Relaxed structures: Pm-3m RuAl(100) on Pnma Sb2Se3(100)

16 cells of RuAl(100) on 3 of Sb2Se3(100), with [001] along [001]; the film is strained by +0.5% and −2.3% in the plane and +1.1% along its normal. The learned potential PET-MAD placed the film on the substrate, for up to three pairs of terminations. DFT then relaxed up to 6 Å on each side of the interface, with the rest of the substrate held and the rest of the film rigid, and the same atoms of each slab alone.

The strained slab of Pm-3m RuAl(100) alone (64 Al and 64 Ru atoms), relaxed in r2SCAN+rVV10:
128
Lattice="0 11.6356 0 -11.9745 0 0 0 0 24" pbc="T T F"
Ru -11.27 1.483 6.881
Ru -5.283 1.483 6.881
Ru -7.834 1.869 6.882
Ru -1.846 1.87 6.881
Ru -8.277 4.391 6.881
Ru -2.289 4.392 6.881
Ru -10.828 4.779 6.882
Ru -4.84 4.779 6.882
Ru -11.271 7.3 6.881
Ru -5.283 7.301 6.881
Ru -7.833 7.689 6.881
Ru -1.846 7.688 6.881
Ru -8.277 10.21 6.881
Ru -2.289 10.21 6.881
Ru -10.827 10.597 6.881
Ru -4.84 10.597 6.881
Al -6.647 0.133 8.364
Al -0.66 0.133 8.364
Al -9.463 0.312 8.364
Al -3.476 0.312 8.364
Al -9.64 3.041 8.364
Al -3.653 3.041 8.364
Al -6.47 3.221 8.364
Al -0.483 3.22 8.364
Al -6.647 5.95 8.363
Al -0.66 5.95 8.364
Al -9.463 6.13 8.364
Al -3.476 6.13 8.364
Al -9.641 8.859 8.363
Al -3.653 8.859 8.364
Al -6.47 9.039 8.364
Al -0.482 9.038 8.364
Ru -11.079 1.649 9.816
Ru -5.092 1.649 9.816
Ru -8.024 1.705 9.816
Ru -2.037 1.705 9.816
Ru -11.018 4.614 9.816
Ru -8.085 4.558 9.816
Ru -5.031 4.614 9.816
Ru -2.098 4.558 9.816
Ru -11.079 7.466 9.816
Ru -8.025 7.523 9.816
Ru -5.092 7.466 9.816
Ru -2.037 7.523 9.816
Ru -11.018 10.431 9.816
Ru -8.085 10.375 9.816
Ru -5.031 10.431 9.816
Ru -2.098 10.375 9.816
Al -9.536 0.237 11.323
Al -6.574 0.208 11.323
Al -3.549 0.237 11.323
Al -0.587 0.208 11.323
Al -9.568 3.116 11.323
Al -6.542 3.146 11.323
Al -3.581 3.116 11.323
Al -0.555 3.146 11.323
Al -6.574 6.025 11.323
Al -0.587 6.026 11.323
Al -9.536 6.055 11.323
Al -3.549 6.055 11.323
Al -9.568 8.934 11.323
Al -3.581 8.934 11.323
Al -6.542 8.963 11.323
Al -0.555 8.963 11.323
Ru -11.049 1.677 12.807
Ru -8.055 1.677 12.807
Ru -5.061 1.677 12.807
Ru -2.068 1.677 12.807
Ru -11.049 4.585 12.807
Ru -8.055 4.585 12.807
Ru -5.061 4.585 12.807
Ru -2.068 4.585 12.807
Ru -11.049 7.494 12.807
Ru -8.055 7.494 12.807
Ru -5.061 7.494 12.807
Ru -2.068 7.494 12.807
Ru -11.049 10.403 12.807
Ru -8.055 10.403 12.807
Ru -5.061 10.403 12.807
Ru -2.068 10.403 12.807
Al -9.551 0.222 14.271
Al -6.558 0.222 14.271
Al -3.564 0.222 14.271
Al -0.57 0.222 14.271
Al -9.551 3.131 14.271
Al -6.558 3.131 14.271
Al -3.564 3.131 14.271
Al -0.57 3.131 14.271
Al -9.551 6.04 14.271
Al -6.558 6.04 14.271
Al -3.564 6.04 14.271
Al -0.57 6.04 14.271
Al -9.551 8.949 14.271
Al -6.558 8.949 14.271
Al -3.564 8.949 14.271
Al -0.57 8.949 14.271
Ru -11.048 1.675 15.826
Ru -8.055 1.675 15.826
Ru -5.061 1.675 15.826
Ru -2.067 1.675 15.826
Ru -11.048 4.584 15.826
Ru -8.055 4.584 15.826
Ru -5.061 4.584 15.826
Ru -2.067 4.584 15.826
Ru -11.048 7.493 15.826
Ru -8.055 7.493 15.826
Ru -5.061 7.493 15.826
Ru -2.067 7.493 15.826
Ru -11.048 10.402 15.826
Ru -8.055 10.402 15.826
Ru -5.061 10.402 15.826
Ru -2.067 10.402 15.826
Al -9.551 0.224 17.117
Al -6.558 0.224 17.117
Al -3.564 0.224 17.117
Al -0.57 0.224 17.117
Al -9.551 3.133 17.117
Al -6.558 3.133 17.117
Al -3.564 3.133 17.117
Al -0.57 3.133 17.117
Al -9.551 6.042 17.117
Al -6.558 6.042 17.117
Al -3.564 6.042 17.117
Al -0.57 6.042 17.117
Al -9.551 8.951 17.117
Al -6.558 8.951 17.117
Al -3.564 8.951 17.117
Al -0.57 8.951 17.117
